Relaxed surfaces of Ba6In7O16 (I-43d)

Miller indices refer to the conventional cell with roughly a = 13.8 Å. A slab's termination, or an adsorbate's site, needn't be the most stable one. Unless it was free, the lattice is the bulk crystal's, which may come from another functional.

A (100) slab with C added as an adsorbate (24 Ba, 1 C, 28 In and 64 O atoms), relaxed in RPBE with the first 87 atoms held:
117
Lattice="14.1073 0 0 0 14.1073 0 0 0 29.7394" pbc="T T F"
Ba 7.054 3.527 6.729
O 6.784 0.966 7.105
O 7.323 6.087 7.105
O 10.238 8.296 7.46
O 3.87 12.865 7.46
O 9.3 2.653 7.723
O 4.807 4.401 7.723
O 1.415 2.649 7.991
O 12.693 4.404 7.991
In 5.329 0.094 8.222
Ba 8.883 0.225 8.223
Ba 5.224 6.829 8.223
In 8.779 6.96 8.222
Ba 1.592 0.24 8.308
Ba 12.515 6.814 8.308
In 3.286 3.283 8.45
In 10.821 3.77 8.45
In 10.742 10.016 8.41
In 3.365 11.145 8.41
O 12.695 9.567 8.877
O 1.412 11.594 8.877
O 3.939 1.308 9.198
O 10.168 5.746 9.198
O 4.459 9.682 9.235
O 9.649 11.479 9.235
O 7.525 7.944 9.659
O 6.582 13.217 9.659
Ba 7.054 10.58 9.841
In 0 10.58 10.009
Ba 0 3.527 10.177
O 11.426 3.13 10.425
O 2.682 3.923 10.425
O 0.957 0.957 10.816
O 13.151 6.097 10.816
O 9.233 0.397 10.927
O 4.874 6.657 10.927
O 0.845 9.233 11.376
O 13.262 11.928 11.376
In 6.831 7.276 11.55
In 7.276 13.885 11.55
Ba 3.527 1.596 11.772
In 10.58 1.763 11.772
In 3.527 5.29 11.772
Ba 10.58 5.458 11.772
Ba 3.527 8.985 11.772
Ba 10.58 12.176 11.772
In 0.222 7.276 11.995
In 13.885 13.885 11.995
O 6.208 9.233 12.169
O 7.899 11.928 12.169
O 11.928 0.397 12.618
O 2.18 6.657 12.618
O 6.097 0.957 12.729
O 8.01 6.097 12.729
O 9.735 3.13 13.12
O 4.372 3.923 13.12
Ba 7.054 3.527 13.368
In 7.054 10.58 13.536
Ba 0 10.58 13.704
O 13.711 7.899 13.952
O 0.397 13.262 13.952
O 2.57 9.624 14.342
O 11.537 11.537 14.342
O 3.13 1.347 14.454
O 10.977 5.706 14.454
O 8.401 9.735 14.903
O 5.706 11.426 14.903
In 3.749 3.304 15.077
In 10.358 3.749 15.077
In 1.763 0 15.299
Ba 5.458 0 15.299
Ba 12.176 0 15.299
Ba 1.931 7.054 15.299
Ba 8.649 7.054 15.299
In 12.344 7.054 15.299
In 10.358 10.358 15.521
In 3.749 10.803 15.521
O 5.706 2.682 15.696
O 8.401 4.372 15.696
O 10.977 8.401 16.144
O 3.13 12.76 16.144
O 11.537 2.57 16.256
O 2.57 4.484 16.256
O 0.397 0.845 16.646
O 13.711 6.208 16.646
Ba 0 3.527 16.895
In 7.054 3.527 17.063
Ba 7.059 10.635 17.243
O 4.435 10.01 17.369
O 9.745 11.18 17.372
O 6.259 13.184 17.726
O 2.186 7.394 17.92
O 8.008 8.022 17.859
O 11.997 13.914 18.059
O 8.052 2.124 18.208
O 6.096 4.999 18.153
In 7.688 0.134 18.625
In 6.522 6.955 18.647
In 14.093 0.118 18.702
Ba 10.749 2.062 18.743
Ba 3.435 5.066 18.749
In 0.227 6.765 18.653
O 0.693 12.281 18.801
In 3.417 8.837 18.851
Ba 10.766 8.755 18.865
Ba 3.131 12.444 18.897
In 10.79 12.379 18.855
O 12.618 3.584 19.115
O 13.157 8.222 19.39
O 1.057 5.066 19.553
O 4.774 7.355 19.569
O 9.358 13.754 19.634
C 1.416 1.459 19.813
O 2.625 10.261 20.047
O 11.529 10.845 19.957
In 0.189 3.203 20.248
Ba 14.099 10.447 20.32

A (100) slab with C added as an adsorbate (24 Ba, 1 C, 28 In and 64 O atoms), relaxed in RPBE with the first 87 atoms held:
117
Lattice="14.1073 0 0 0 14.1073 0 0 0 29.7394" pbc="T T F"
In 0 3.527 6.438
Ba 0 10.58 6.856
O 2.523 10.283 7.269
O 11.585 10.878 7.269
O 4.773 7.354 7.699
O 9.334 13.807 7.699
O 13.208 8.282 7.817
O 0.9 12.879 7.817
O 13.343 2.177 8.034
O 0.764 4.876 8.034
In 7.45 0.212 8.398
In 6.658 6.841 8.398
In 3.454 8.845 8.358
Ba 10.756 8.768 8.383
In 10.653 12.316 8.358
Ba 3.351 12.392 8.383
Ba 10.677 1.879 8.544
Ba 3.43 5.175 8.544
In 13.871 0.22 8.63
In 0.236 6.834 8.63
O 8.081 2.092 9.085
O 6.026 4.962 9.085
O 2.201 7.411 9.315
O 11.906 13.75 9.315
O 7.964 8.022 9.416
O 6.143 13.139 9.416
O 4.372 10.184 9.761
O 9.735 10.977 9.761
Ba 7.054 10.58 10.009
In 7.054 3.527 10.177
Ba 0 3.527 10.345
O 0.397 0.845 10.593
O 13.711 6.208 10.593
O 11.537 2.57 10.984
O 2.57 4.484 10.984
O 10.977 8.401 11.095
O 3.13 12.76 11.095
O 5.706 2.682 11.544
O 8.401 4.372 11.544
In 10.358 10.358 11.718
In 3.749 10.803 11.718
In 1.763 0 11.94
Ba 5.458 0 11.94
Ba 12.176 0 11.94
Ba 1.931 7.054 11.94
Ba 8.649 7.054 11.94
In 12.344 7.054 11.94
In 3.749 3.304 12.163
In 10.358 3.749 12.163
O 8.401 9.735 12.337
O 5.706 11.426 12.337
O 3.13 1.347 12.785
O 10.977 5.706 12.785
O 2.57 9.624 12.897
O 11.537 11.537 12.897
O 13.711 7.899 13.287
O 0.397 13.262 13.287
Ba 0 10.58 13.536
In 7.054 10.58 13.704
Ba 7.054 3.527 13.872
O 9.735 3.13 14.12
O 4.372 3.923 14.12
O 6.097 0.957 14.51
O 8.01 6.097 14.51
O 11.928 0.397 14.622
O 2.18 6.657 14.622
O 6.208 9.233 15.07
O 7.899 11.928 15.07
In 0.222 7.276 15.245
In 13.885 13.885 15.245
Ba 3.527 1.596 15.467
In 10.58 1.763 15.467
In 3.527 5.29 15.467
Ba 10.58 5.458 15.467
Ba 3.527 8.985 15.467
Ba 10.58 12.176 15.467
In 6.831 7.276 15.689
In 7.276 13.885 15.689
O 0.845 9.233 15.864
O 13.262 11.928 15.864
O 9.233 0.397 16.312
O 4.874 6.657 16.312
O 0.957 0.957 16.424
O 13.151 6.097 16.424
O 11.426 3.13 16.814
O 2.682 3.923 16.814
Ba 0 3.527 17.063
In 14.1 10.568 17.261
Ba 7.064 10.597 17.403
O 7.547 7.944 17.582
O 6.485 13.273 17.566
O 10.337 5.88 18.034
O 4.493 9.702 17.996
O 9.672 11.439 17.957
O 3.755 1.391 18.196
O 12.713 9.492 18.371
O 1.407 11.607 18.373
In 3.427 3.461 18.825
In 10.755 10.013 18.844
Ba 1.589 0.106 18.902
Ba 12.542 6.853 18.925
In 3.357 11.089 18.897
In 5.268 0.154 19.048
Ba 8.818 0.305 19.009
In 10.907 3.725 18.957
Ba 5.346 6.93 19.033
In 8.868 6.969 19.021
O 9.114 2.704 19.273
O 5.104 4.465 19.281
O 0.79 4.799 19.647
C 1.322 3.646 19.688
O 3.79 12.9 19.735
O 0.661 2.544 19.765
O 10.326 8.311 19.843
O 6.711 0.989 20.187
O 7.422 6.208 20.217
Ba 7.15 3.602 20.517

A (100) slab (24 Ba, 28 In and 64 O atoms), relaxed in RPBE with the first 87 atoms held:
116
Lattice="14.1073 0 0 0 14.1073 0 0 0 29.7394" pbc="T T F"
Ba 7.054 3.527 6.729
O 6.784 0.966 7.105
O 7.323 6.087 7.105
O 10.238 8.296 7.46
O 3.87 12.865 7.46
O 9.3 2.653 7.723
O 4.807 4.401 7.723
O 1.415 2.649 7.991
O 12.693 4.404 7.991
In 5.329 0.094 8.222
Ba 8.883 0.225 8.223
Ba 5.224 6.829 8.223
In 8.779 6.96 8.222
Ba 1.592 0.24 8.308
Ba 12.515 6.814 8.308
In 3.286 3.283 8.45
In 10.821 3.77 8.45
In 10.742 10.016 8.41
In 3.365 11.145 8.41
O 12.695 9.567 8.877
O 1.412 11.594 8.877
O 3.939 1.308 9.198
O 10.168 5.746 9.198
O 4.459 9.682 9.235
O 9.649 11.479 9.235
O 7.525 7.944 9.659
O 6.582 13.217 9.659
Ba 7.054 10.58 9.841
In 0 10.58 10.009
Ba 0 3.527 10.177
O 11.426 3.13 10.425
O 2.682 3.923 10.425
O 0.957 0.957 10.816
O 13.151 6.097 10.816
O 9.233 0.397 10.927
O 4.874 6.657 10.927
O 0.845 9.233 11.376
O 13.262 11.928 11.376
In 6.831 7.276 11.55
In 7.276 13.885 11.55
Ba 3.527 1.596 11.772
In 10.58 1.763 11.772
In 3.527 5.29 11.772
Ba 10.58 5.458 11.772
Ba 3.527 8.985 11.772
Ba 10.58 12.176 11.772
In 0.222 7.276 11.995
In 13.885 13.885 11.995
O 6.208 9.233 12.169
O 7.899 11.928 12.169
O 11.928 0.397 12.618
O 2.18 6.657 12.618
O 6.097 0.957 12.729
O 8.01 6.097 12.729
O 9.735 3.13 13.12
O 4.372 3.923 13.12
Ba 7.054 3.527 13.368
In 7.054 10.58 13.536
Ba 0 10.58 13.704
O 13.711 7.899 13.952
O 0.397 13.262 13.952
O 2.57 9.624 14.342
O 11.537 11.537 14.342
O 3.13 1.347 14.454
O 10.977 5.706 14.454
O 8.401 9.735 14.903
O 5.706 11.426 14.903
In 3.749 3.304 15.077
In 10.358 3.749 15.077
In 1.763 0 15.299
Ba 5.458 0 15.299
Ba 12.176 0 15.299
Ba 1.931 7.054 15.299
Ba 8.649 7.054 15.299
In 12.344 7.054 15.299
In 10.358 10.358 15.521
In 3.749 10.803 15.521
O 5.706 2.682 15.696
O 8.401 4.372 15.696
O 10.977 8.401 16.144
O 3.13 12.76 16.144
O 11.537 2.57 16.256
O 2.57 4.484 16.256
O 0.397 0.845 16.646
O 13.711 6.208 16.646
Ba 0 3.527 16.895
In 7.054 3.527 17.063
Ba 7.036 10.405 17.267
O 4.361 10.14 17.421
O 9.681 11.113 17.385
O 7.949 7.994 17.734
O 2.193 7.413 17.913
O 6.071 13.151 17.913
O 11.905 13.773 17.93
O 8.127 1.992 18.011
O 6.093 4.909 18.223
In 7.601 0.095 18.625
In 13.883 0.218 18.615
In 0.256 6.814 18.614
Ba 10.715 1.91 18.701
Ba 3.539 5.213 18.686
Ba 10.716 8.701 18.847
In 10.682 12.303 18.842
In 3.5 8.806 18.875
Ba 3.328 12.351 18.853
In 6.889 6.754 19.091
O 13.344 2.167 19.209
O 0.782 4.855 19.195
O 4.85 7.348 19.443
O 13.169 8.226 19.42
O 0.877 12.84 19.402
O 9.352 13.784 19.576
O 2.516 10.246 19.934
O 11.564 10.833 19.914
Ba 14.1 10.512 20.345
In 0.07 3.513 20.798
